Relaxed structures from a DFT study of Be on In's site at the In core of the 30° Shockley partial in InP (F-43m)

They can include metastable forms and reference structures, such as a clean host or a free molecule. Learned potentials proposed many of the starting structures, and made any amorphous part.

The defect in the dipole's cell (BeIn287P288, charge +2, net moment 1 μB), relaxed in r2SCAN:
576
Lattice="22.3452 -20.4671 0.9988 21.172 20.4671 -0.9253 0 0 16.707" pbc="T T T"
P 13.005 9.784 -0.4
P 27.517 9.777 -0.25
In 15.432 10.63 -0.278
In 29.925 10.608 -0.318
P 15.459 13.201 -0.26
P 17.897 6.389 -0.223
P 25.152 6.375 -0.181
In 20.316 7.227 -0.185
In 27.554 7.227 -0.233
P 20.285 9.783 -0.208
In 22.7 10.627 -0.202
P 22.699 13.184 -0.17
In 17.888 14.042 -0.183
In 25.107 14.032 -0.202
P 22.838 2.972 -0.086
In 17.974 3.836 -0.147
In 25.246 3.824 -0.095
P 17.952 16.607 -0.096
P 25.128 16.588 -0.123
In 20.383 17.47 -0.071
In 15.863 0.44 0.041
P 13.525 -0.483 0.142
P 20.556 -0.427 0.055
In 22.96 0.421 0.052
P 18.303 -3.827 0.209
In 20.71 -2.979 0.18
In 13.55 -3.039 0.294
In 27.999 -2.995 0.258
P 30.522 -7.238 0.402
P 32.958 -3.758 0.388
In 11.178 -6.574 0.484
In 32.94 -6.354 0.495
P 11.228 -4.058 0.493
P 8.746 -7.312 0.625
In 6.348 -3.016 0.734
In 35.396 -2.98 0.805
P 6.387 -0.451 0.868
In 4.054 0.464 0.984
P 42.918 -0.435 1.083
In 40.527 0.438 1.141
P 35.653 -0.405 1.159
P 4.402 2.998 1.237
In 6.858 3.825 1.302
P 6.919 6.383 1.421
In 35.875 3.941 1.515
P 9.973 -0.642 1.629
P 35.966 6.47 1.553
In 9.358 7.194 1.62
In 33.53 0.804 1.678
P 11.894 2.917 1.719
In 11.793 10.656 1.67
In 14.305 3.821 1.849
P 14.245 6.38 1.768
P 28.772 6.396 1.844
In 31.189 7.212 1.79
P 16.652 9.79 1.821
P 31.149 9.77 1.752
In 26.314 10.626 1.845
P 33.44 3.269 1.949
P 21.529 6.378 1.911
In 16.669 7.228 1.854
In 23.939 7.225 1.905
P 23.906 9.78 1.885
In 19.074 10.632 1.877
P 19.089 13.193 1.907
P 26.306 13.181 1.872
In 21.508 14.043 1.926
P 19.194 2.977 1.963
P 26.484 2.981 1.997
In 21.606 3.824 1.984
In 28.886 3.849 1.971
P 21.561 16.603 2.012
In 23.976 17.466 1.99
P 24.209 -0.434 2.139
P 31.403 -0.415 2.137
In 12.244 0.405 2.144
In 19.357 0.428 2.147
In 26.603 0.434 2.128
In 21.934 -16.613 2.233
P 16.957 -0.427 2.191
P 19.516 -17.475 2.275
P 22.003 -14.057 2.326
In 24.422 -13.208 2.336
In 21.999 -6.386 2.344
P 21.941 -3.83 2.272
In 17.105 -2.981 2.303
In 24.353 -2.986 2.287
In 17.203 -13.176 2.387
P 17.202 -10.629 2.42
P 24.446 -10.648 2.371
In 19.612 -9.784 2.373
In 26.867 -9.806 2.421
P 19.588 -7.231 2.358
P 26.863 -7.241 2.393
In 14.752 -6.408 2.447
P 14.712 -3.851 2.408
P 29.254 -3.825 2.377
In 31.675 -2.973 2.435
In 29.284 -6.397 2.472
In 9.963 -3.108 2.474
P 31.725 -10.694 2.567
In 12.372 -9.827 2.57
P 12.358 -7.278 2.607
P 34.158 -7.228 2.609
In 7.539 -6.449 2.715
In 36.589 -6.401 2.816
P 7.561 -3.896 2.772
In 7.82 0.423 2.799
P 36.634 -3.823 2.896
In 39.087 -3.004 2.992
P 2.955 -0.44 3.089
In 0.568 0.438 3.139
P 39.282 -0.442 3.205
In 36.932 0.498 3.267
P 8.133 2.923 3.374
P 37.092 3.031 3.547
In 10.593 3.717 3.746
P 10.584 6.303 3.731
In 34.686 7.208 3.658
Be 32.322 3.964 3.833
P 32.357 6.172 3.796
In 13.001 7.204 3.838
P 13.005 9.782 3.777
In 29.938 10.639 3.832
In 27.56 7.239 3.932
P 27.529 9.792 3.922
In 15.428 10.636 3.898
P 15.45 13.208 3.913
P 15.532 2.969 3.975
P 30.283 3.127 3.989
In 17.958 3.818 4.034
P 17.89 6.377 3.955
P 25.158 6.38 3.99
In 20.309 7.223 3.992
P 20.286 9.782 3.967
In 22.701 10.633 3.975
P 22.714 13.193 4.005
In 17.88 14.041 3.994
In 25.126 14.049 3.973
P 22.833 2.972 4.08
In 25.233 3.827 4.059
P 17.934 16.606 4.081
P 25.187 16.612 4.051
In 20.362 17.463 4.106
P 20.599 -0.436 4.221
P 27.837 -0.407 4.236
In 15.666 0.424 4.24
In 22.992 0.423 4.214
In 30.176 0.59 4.178
P 23.119 -17.474 4.321
In 25.547 -16.616 4.331
In 18.334 -16.595 4.373
P 25.624 -14.059 4.429
In 20.805 -13.193 4.42
P 23.22 -7.229 4.439
In 18.371 -6.401 4.449
P 18.322 -3.845 4.383
P 25.596 -3.822 4.392
In 20.723 -2.989 4.354
In 28.014 -2.967 4.44
P 13.226 -0.438 4.369
P 18.392 -14.043 4.461
In 28.05 -13.218 4.5
P 28.086 -10.654 4.52
P 20.818 -10.636 4.458
In 15.977 -9.822 4.52
In 23.234 -9.789 4.456
P 15.969 -7.266 4.515
In 25.639 -6.386 4.469
In 13.477 -2.989 4.474
P 13.58 -10.707 4.616
In 30.513 -9.815 4.635
P 30.523 -7.236 4.579
P 32.965 -3.763 4.577
In 11.115 -6.364 4.667
In 32.942 -6.358 4.675
P 11.06 -3.773 4.685
P 8.739 -7.275 4.793
In 6.435 -3.007 4.901
In 35.404 -2.981 4.986
P 6.727 -0.446 4.992
In 4.282 0.423 5.125
P 35.654 -0.406 5.327
P 42.848 -0.441 5.265
In 40.466 0.444 5.322
P 4.438 2.978 5.403
In 6.881 3.809 5.459
P 33.419 3.274 5.642
In 35.881 3.94 5.632
P 6.93 6.373 5.583
P 35.968 6.47 5.726
In 33.51 0.797 5.791
In 9.362 7.194 5.789
In 31.188 7.213 5.822
In 11.793 10.656 5.847
P 11.844 2.883 5.926
P 14.232 6.357 5.949
P 31.147 9.771 5.89
In 14.277 3.791 6.037
In 28.87 3.852 6.005
P 28.773 6.4 6.013
In 16.658 7.216 6.029
P 16.648 9.781 5.992
In 26.312 10.621 6.016
P 19.2 2.977 6.135
P 26.473 2.981 6.139
P 21.53 6.377 6.085
In 23.94 7.223 6.075
P 23.904 9.777 6.06
In 19.071 10.626 6.052
P 19.091 13.189 6.077
P 26.3 13.174 6.054
In 21.509 14.042 6.097
In 23.981 17.475 6.147
In 21.611 3.824 6.156
P 21.567 16.603 6.175
P 16.977 -0.437 6.286
P 24.192 -0.436 6.322
P 31.395 -0.413 6.297
In 19.371 0.427 6.279
In 26.581 0.435 6.3
In 21.92 -16.609 6.414
P 19.5 -17.473 6.452
P 21.996 -14.054 6.503
In 24.414 -13.2 6.514
P 24.444 -10.642 6.547
P 19.585 -7.23 6.541
In 21.997 -6.388 6.523
P 14.713 -3.861 6.532
P 21.938 -3.832 6.455
In 17.104 -2.989 6.456
In 24.349 -2.988 6.463
In 17.203 -13.173 6.56
P 17.201 -10.626 6.604
In 19.611 -9.784 6.551
In 26.866 -9.803 6.6
P 26.864 -7.238 6.57
In 14.758 -6.415 6.599
In 29.284 -6.395 6.649
P 29.256 -3.822 6.556
In 31.679 -2.971 6.622
In 12.107 0.398 6.564
P 31.726 -10.694 6.741
In 12.371 -9.833 6.687
P 12.361 -7.286 6.691
P 34.158 -7.229 6.789
In 7.533 -6.463 6.901
In 9.928 -3.107 6.913
In 36.587 -6.398 6.996
P 7.53 -3.915 6.992
P 36.63 -3.821 7.082
In 39.081 -2.999 7.174
P 2.984 -0.428 7.176
In 7.679 0.439 7.225
In 0.589 0.437 7.253
P 39.248 -0.436 7.398
In 36.881 0.489 7.484
P 8.088 2.959 7.577
P 9.932 -0.633 7.738
P 37.043 3.029 7.703
In 34.765 7.305 7.83
In 10.561 3.736 7.943
In 32.354 3.937 7.901
P 10.574 6.316 7.909
P 32.361 6.471 7.962
In 12.997 7.206 8.015
P 13.006 9.783 7.953
In 29.926 10.606 7.987
P 15.562 2.974 8.148
P 17.897 6.389 8.129
In 27.554 7.225 8.101
P 20.285 9.784 8.144
P 27.519 9.776 8.097
In 15.432 10.631 8.072
P 15.46 13.201 8.084
In 25.106 14.032 8.15
P 30.006 3.016 8.155
In 17.975 3.836 8.205
In 25.241 3.824 8.222
P 25.152 6.375 8.165
In 20.316 7.227 8.167
In 22.7 10.627 8.151
P 22.698 13.184 8.183
In 17.889 14.041 8.166
P 17.954 16.604 8.247
P 25.127 16.588 8.229
P 22.835 2.971 8.252
In 20.384 17.47 8.278
P 20.554 -0.427 8.402
P 27.788 -0.446 8.403
In 15.864 0.44 8.393
In 22.959 0.42 8.391
In 30.145 0.488 8.35
P 23.127 -17.476 8.485
In 18.299 -16.603 8.543
In 25.556 -16.618 8.49
In 20.709 -2.98 8.529
P 13.526 -0.483 8.494
P 18.384 -14.051 8.637
P 25.627 -14.061 8.594
In 20.797 -13.201 8.599
P 20.815 -10.645 8.634
In 23.229 -9.799 8.635
P 23.214 -7.241 8.615
In 18.367 -6.383 8.627
In 25.63 -6.401 8.646
P 18.303 -3.827 8.561
P 25.577 -3.842 8.567
In 13.551 -3.039 8.644
In 27.991 -2.996 8.617
In 28.057 -13.231 8.667
P 28.087 -10.663 8.694
In 15.987 -9.783 8.698
P 15.959 -7.23 8.696
P 13.576 -10.614 8.793
In 30.513 -9.82 8.811
P 30.523 -7.24 8.756
In 11.178 -6.574 8.83
P 11.229 -4.058 8.844
P 32.97 -3.763 8.759
In 32.942 -6.357 8.853
P 8.746 -7.313 8.961
In 6.348 -3.016 9.086
In 35.412 -2.964 9.178
P 6.386 -0.451 9.219
In 4.053 0.463 9.334
P 42.919 -0.434 9.423
In 40.527 0.437 9.472
P 35.623 -0.406 9.55
P 4.399 2.998 9.591
In 6.856 3.824 9.656
In 35.94 3.925 9.847
P 6.918 6.382 9.774
P 35.973 6.461 9.9
P 9.973 -0.643 9.982
P 33.524 3.164 10.04
In 9.357 7.192 9.973
In 11.792 10.652 10.024
P 11.895 2.917 10.073
P 14.246 6.379 10.122
In 31.146 7.292 10.059
P 31.137 9.831 10.083
In 14.307 3.821 10.203
P 28.764 6.398 10.194
In 16.67 7.228 10.207
P 16.652 9.79 10.172
P 23.908 9.778 10.237
In 19.075 10.631 10.23
In 26.317 10.625 10.193
P 26.308 13.18 10.224
P 19.198 2.979 10.314
P 26.432 2.971 10.331
In 21.612 3.823 10.332
In 28.813 3.85 10.259
P 21.531 6.378 10.263
In 23.942 7.222 10.254
P 19.089 13.193 10.258
In 21.507 14.043 10.279
In 23.975 17.466 10.343
P 21.56 16.603 10.363
P 31.303 -0.454 10.467
P 16.96 -0.424 10.543
P 24.179 -0.443 10.489
In 12.244 0.404 10.497
In 19.362 0.43 10.498
In 26.566 0.422 10.473
In 33.533 0.692 10.497
P 19.498 -17.475 10.613
In 21.92 -16.617 10.58
P 21.931 -3.836 10.624
In 24.341 -2.995 10.638
P 21.998 -14.061 10.677
In 17.209 -13.175 10.738
In 24.418 -13.214 10.689
P 24.441 -10.654 10.724
In 19.613 -9.786 10.724
P 26.854 -7.253 10.746
P 19.585 -7.233 10.711
In 21.996 -6.391 10.696
P 29.234 -3.846 10.733
In 17.108 -2.977 10.654
P 17.204 -10.627 10.773
In 26.862 -9.815 10.773
In 14.755 -6.399 10.797
In 29.274 -6.412 10.825
P 14.714 -3.844 10.761
In 9.963 -3.109 10.826
In 31.653 -2.991 10.792
P 31.724 -10.696 10.92
In 12.377 -9.81 10.914
P 12.36 -7.264 10.958
P 34.161 -7.234 10.964
In 7.542 -6.454 11.059
P 7.561 -3.9 11.122
In 36.595 -6.417 11.167
P 36.656 -3.847 11.245
In 7.818 0.421 11.152
In 39.105 -3.014 11.345
P 2.955 -0.44 11.439
In 0.567 0.437 11.485
P 39.348 -0.459 11.554
In 36.989 0.426 11.613
P 8.132 2.921 11.728
P 37.098 2.986 11.897
In 34.779 7.287 12.008
In 10.592 3.715 12.1
P 10.583 6.301 12.084
P 13.005 9.779 12.132
In 32.345 4.003 12.174
P 32.352 6.518 12.154
In 13 7.202 12.192
In 29.93 10.653 12.188
P 15.537 2.971 12.329
P 30.02 2.985 12.347
P 17.891 6.377 12.308
P 25.157 6.38 12.345
In 20.312 7.222 12.346
In 27.556 7.242 12.287
P 20.288 9.782 12.321
P 27.528 9.794 12.277
In 15.43 10.628 12.252
In 22.704 10.632 12.328
P 15.454 13.198 12.269
In 17.882 14.035 12.35
In 25.127 14.049 12.327
P 22.828 2.971 12.436
In 17.965 3.819 12.388
In 25.225 3.827 12.417
P 22.715 13.193 12.358
P 17.941 16.598 12.439
P 25.187 16.611 12.404
In 20.366 17.461 12.462
P 27.742 -0.459 12.593
P 20.596 -0.434 12.577
In 15.669 0.425 12.594
In 22.989 0.422 12.574
In 30.1 0.43 12.554
P 23.109 -17.474 12.67
In 18.329 -16.607 12.726
In 25.539 -16.618 12.683
P 18.324 -3.836 12.737
P 25.565 -3.85 12.745
In 20.724 -2.986 12.708
P 13.228 -0.435 12.722
P 18.39 -14.053 12.814
P 25.621 -14.061 12.782
In 20.802 -13.2 12.774
P 20.813 -10.644 12.811
In 23.228 -9.8 12.81
P 23.208 -7.243 12.792
In 18.381 -6.389 12.803
In 25.625 -6.408 12.823
In 13.479 -2.986 12.828
In 27.978 -3.007 12.795
In 28.048 -13.22 12.853
P 28.085 -10.656 12.873
In 16.005 -9.789 12.873
P 15.978 -7.241 12.869
P 30.526 -7.239 12.931
P 32.979 -3.76 12.923
P 13.604 -10.645 12.969
In 30.513 -9.817 12.989
In 11.116 -6.357 13.021
In 32.945 -6.354 13.026
P 11.06 -3.767 13.038
P 8.738 -7.263 13.147
In 6.436 -3.014 13.255
In 35.438 -3.004 13.333
P 6.725 -0.45 13.345
In 4.279 0.421 13.479
P 42.871 -0.444 13.621
P 35.786 -0.462 13.705
In 40.496 0.441 13.68
In 33.553 0.687 13.683
P 4.435 2.976 13.754
In 6.878 3.808 13.812
P 6.928 6.372 13.937
In 35.961 3.926 14.006
P 35.979 6.461 14.082
In 9.361 7.193 14.142
In 11.792 10.655 14.2
P 11.844 2.883 14.28
P 33.557 3.142 14.251
P 14.232 6.356 14.303
In 31.145 7.293 14.271
P 16.648 9.78 14.349
P 31.136 9.831 14.27
In 14.278 3.79 14.391
In 28.815 3.849 14.431
P 21.532 6.377 14.441
P 28.763 6.398 14.373
In 16.659 7.215 14.383
In 23.942 7.221 14.434
P 23.906 9.776 14.415
In 19.072 10.625 14.406
In 26.314 10.622 14.374
P 19.091 13.188 14.435
P 26.3 13.174 14.408
P 19.204 2.979 14.493
P 26.433 2.97 14.516
In 21.617 3.824 14.518
In 21.51 14.042 14.452
P 21.567 16.602 14.533
In 23.982 17.474 14.502
P 16.978 -0.433 14.642
P 31.452 -0.399 14.621
In 19.373 0.429 14.637
P 24.179 -0.442 14.688
In 26.567 0.422 14.678
P 19.494 -17.473 14.814
In 21.915 -16.611 14.77
P 21.933 -3.835 14.811
In 17.107 -2.985 14.812
In 24.342 -2.994 14.821
P 21.996 -14.056 14.858
In 17.214 -13.174 14.916
In 24.414 -13.202 14.868
P 24.443 -10.644 14.901
In 19.615 -9.785 14.906
P 19.585 -7.231 14.896
P 26.862 -7.243 14.923
In 21.996 -6.391 14.878
P 14.714 -3.854 14.887
P 29.254 -3.829 14.902
In 31.67 -2.95 14.946
In 12.107 0.398 14.918
P 17.205 -10.626 14.958
In 26.865 -9.806 14.953
P 12.362 -7.272 15.048
In 14.761 -6.407 14.956
In 29.284 -6.399 14.999
P 31.725 -10.695 15.095
In 12.377 -9.816 15.051
P 34.159 -7.23 15.141
In 7.535 -6.468 15.264
P 7.53 -3.918 15.348
In 9.928 -3.107 15.268
In 36.592 -6.413 15.353
P 36.643 -3.84 15.44
In 39.089 -3.002 15.531
P 2.986 -0.429 15.535
In 0.591 0.437 15.618
In 7.677 0.438 15.578
P 39.293 -0.442 15.759
In 36.937 0.497 15.823
P 8.087 2.958 15.929
P 9.931 -0.633 16.092
P 37.061 3.03 16.11
In 34.769 7.304 16.186
In 10.56 3.736 16.295
P 10.574 6.317 16.263
P 32.368 6.464 16.336
In 32.372 3.929 16.414
In 12.997 7.207 16.368
P 15.561 2.974 16.502
P 30.016 3.011 16.531
In 30.192 0.479 16.687
P 23.129 -17.476 16.84
In 25.558 -16.619 16.843
P 27.826 -0.443 16.762
In 18.313 -16.601 16.922
P 25.628 -14.061 16.948
P 25.584 -3.839 16.922
P 18.389 -14.049 16.996
In 20.802 -13.199 16.955
In 28.058 -13.23 17.021
P 28.087 -10.662 17.048
P 20.817 -10.642 16.991
In 23.232 -9.796 16.989
P 23.218 -7.238 16.97
In 18.368 -6.383 16.982
In 25.634 -6.398 17
P 13.577 -10.615 17.148
In 15.988 -9.784 17.052
P 15.96 -7.231 17.05
In 30.513 -9.818 17.165
